Relaxed surfaces of CaLuHf2N4 (R-3m)

Miller indices refer to the conventional cell with roughly a = 3.3 Å, c = 32.7 Å. A slab's termination, or an adsorbate's site, needn't be the most stable one. Unless it was free, the lattice is the bulk crystal's, which may come from another functional.

A (01-18) slab (5 Ca, 10 Hf, 5 Lu and 20 N atoms), relaxed in r2SCAN:
40
Lattice="3.2642 0 0 0 13.283 0 0 0 24.8208" pbc="T T F"
N 0 3.343 7.688
Ca 1.632 5.27 7.654
N 0 0.302 7.809
N 0 10.203 7.788
Lu 1.632 11.919 7.798
Hf 1.632 1.948 7.871
N 0 7.173 7.879
Hf 1.632 8.637 7.958
N 1.632 1.811 9.938
N 1.632 8.606 10.036
Hf 0 0.288 10.1
Ca 0 3.685 10.103
Hf 0 6.954 10.12
Lu 0 10.327 10.146
N 1.632 12.002 10.069
N 1.632 5.504 10.163
N 0 0.214 12.285
Ca 1.632 2.053 12.41
Hf 1.632 5.399 12.429
N 0 6.998 12.351
Lu 1.632 8.695 12.41
Hf 1.632 11.991 12.392
N 0 3.893 12.536
N 0 10.392 12.47
Ca 0 0.421 14.718
Hf 0 3.819 14.721
Lu 0 7.062 14.674
Hf 0 10.436 14.701
N 1.632 11.885 14.657
N 1.632 5.387 14.751
N 1.632 8.784 14.785
N 1.632 2.296 14.882
Hf 1.632 2.159 16.95
Hf 1.632 8.752 16.863
N 0 10.217 16.941
N 0 3.805 17.012
Lu 1.632 5.471 17.022
N 0 7.187 17.033
N 0 0.763 17.133
Ca 1.632 12.119 17.167

A (0001) slab (2 Ca, 4 Hf, 2 Lu and 8 N atoms), relaxed in r2SCAN:
16
Lattice="3.2642 0 0 0 5.6537 0 0 0 26.1768" pbc="T T F"
Ca 0 5.535 7.748
N 1.632 0.869 9.211
N 0 3.838 9.36
Hf 0 1.935 10.264
Hf 1.632 4.698 10.405
N 0 0.013 11.724
N 1.632 2.809 11.663
Lu 1.632 0.942 13.088
Lu 0 3.769 13.088
N 0 1.871 14.453
N 1.632 4.73 14.513
Hf 1.632 2.84 15.772
Hf 0 5.603 15.913
N 0 3.701 16.817
N 1.632 1.016 16.966
Ca 0 2.003 18.428

A (0 1 -1 11) slab (10 Ca, 20 Hf, 10 Lu and 40 N atoms), relaxed in r2SCAN:
80
Lattice="6.5283 0 0 1.6321 15.0681 0 0 0 25.4989" pbc="T T F"
Ca 6.528 0.472 7.423
N 1.566 2.024 8.088
N 4.962 2.025 8.087
Hf 3.264 3.296 8.328
Hf 6.528 3.446 8.41
N 1.641 4.953 8.467
N 4.888 4.953 8.467
Lu 3.264 6.57 8.728
Lu 6.528 6.61 8.729
N 1.63 8.213 9.007
N 4.898 8.211 9.009
Hf 3.263 9.804 9.291
Hf 6.529 9.809 9.298
N 1.633 11.196 9.33
N 4.895 11.201 9.317
Ca 3.278 13.066 9.504
Ca 6.514 13.068 9.505
N 1.632 14.938 9.892
Hf 1.649 1.299 10.147
Hf 4.88 1.3 10.148
N 4.896 14.928 10.073
N 3.264 2.956 10.389
N 6.528 2.984 10.44
Lu 1.642 4.656 10.806
Lu 4.885 4.656 10.806
N 3.264 6.305 11.009
N 6.529 6.309 11.003
Hf 1.637 7.843 11.257
Hf 4.891 7.844 11.256
N 3.265 9.368 11.326
N 6.527 9.373 11.329
Ca 1.632 11.203 11.727
Ca 4.896 11.198 11.73
N 3.263 12.987 12.062
N 6.53 12.988 12.062
Hf 1.632 14.474 12.185
Hf 4.897 14.464 12.179
N 1.631 1.003 12.39
N 4.897 1.003 12.39
Lu 3.264 2.666 12.748
Lu 6.528 2.679 12.751
N 1.633 4.343 13.109
N 4.895 4.343 13.109
Hf 3.264 5.94 13.314
Hf 6.528 5.95 13.32
N 1.633 7.427 13.436
N 4.895 7.426 13.437
Ca 3.264 9.211 13.772
Ca 6.529 9.216 13.769
N 1.631 11.045 14.173
N 4.897 11.041 14.17
Hf 3.259 12.571 14.241
Hf 6.533 12.57 14.243
N 1.632 14.109 14.49
N 4.896 14.105 14.496
Lu 1.622 0.69 14.693
Lu 4.907 0.69 14.693
N 3.264 2.362 15.059
N 6.528 2.389 15.11
Hf 1.616 4.046 15.352
Hf 4.912 4.046 15.351
N 6.528 5.485 15.426
N 3.264 5.475 15.607
Ca 1.618 7.348 15.995
Ca 4.91 7.346 15.994
N 3.263 9.217 16.169
N 6.529 9.213 16.182
Hf 1.634 10.61 16.208
Hf 4.895 10.604 16.201
N 3.266 12.2 16.492
N 6.527 12.202 16.49
Lu 1.632 13.844 16.771
Lu 4.896 13.803 16.77
N 1.623 0.393 17.032
N 4.904 0.393 17.032
Hf 3.264 1.9 17.089
Hf 6.528 2.049 17.171
N 1.698 3.321 17.411
N 4.83 3.321 17.412
Ca 3.264 4.874 18.076

A (01-15) slab (8 Ca, 16 Hf, 8 Lu and 32 N atoms), relaxed in r2SCAN:
64
Lattice="6.5283 0 0 1.6321 11.9084 0 0 0 25.6248" pbc="T T F"
Ca 1.63 11.458 7.349
N 3.184 9.853 7.918
N 6.607 9.852 7.915
Hf 4.895 8.701 8.333
Hf 1.632 8.545 8.414
N 3.268 6.988 8.686
N 6.523 6.987 8.689
Lu 1.631 5.377 8.963
Lu 4.896 5.416 8.965
N 3.264 3.732 9.278
N 6.527 3.748 9.298
Hf 1.642 2.249 9.721
Hf 4.888 2.259 9.71
N 6.529 0.754 9.802
N 3.265 0.835 10.01
Ca 3.288 10.874 10.103
Ca 6.504 10.876 10.101
N 4.896 8.959 10.411
N 1.631 8.93 10.463
Hf 3.274 7.494 10.891
Hf 6.518 7.495 10.891
N 1.633 5.941 11.191
N 4.895 5.955 11.195
Lu 3.266 4.309 11.565
Lu 6.525 4.306 11.562
N 1.621 2.606 11.789
N 4.908 2.608 11.785
Hf 3.264 1.021 12.165
Hf 6.53 1.035 12.175
N 3.268 11.508 12.552
N 6.527 11.507 12.55
Ca 1.632 9.671 12.804
Ca 4.897 9.673 12.821
N 3.261 7.835 13.073
N 6.53 7.836 13.074
Hf 4.895 6.4 13.449
Hf 1.632 6.414 13.46
N 3.275 4.829 13.836
N 6.517 4.827 13.84
Lu 1.63 3.126 14.06
Lu 4.899 3.129 14.063
N 3.263 1.494 14.433
N 6.529 1.479 14.43
Hf 3.254 11.85 14.734
Hf 6.539 11.849 14.734
N 1.633 10.384 15.214
N 4.897 10.413 15.162
Ca 3.24 8.469 15.522
Ca 6.553 8.467 15.523
N 1.631 6.6 15.615
N 4.895 6.681 15.823
Hf 3.255 5.186 15.903
Hf 6.537 5.176 15.915
N 1.633 3.703 16.347
N 4.897 3.686 16.327
Lu 6.528 2.019 16.66
Lu 3.265 2.058 16.662
N 1.628 0.447 16.939
N 4.902 0.448 16.935
Hf 4.897 10.798 17.21
Hf 1.633 10.642 17.292
N 3.345 9.49 17.707
N 6.45 9.491 17.709
Ca 4.898 7.885 18.276
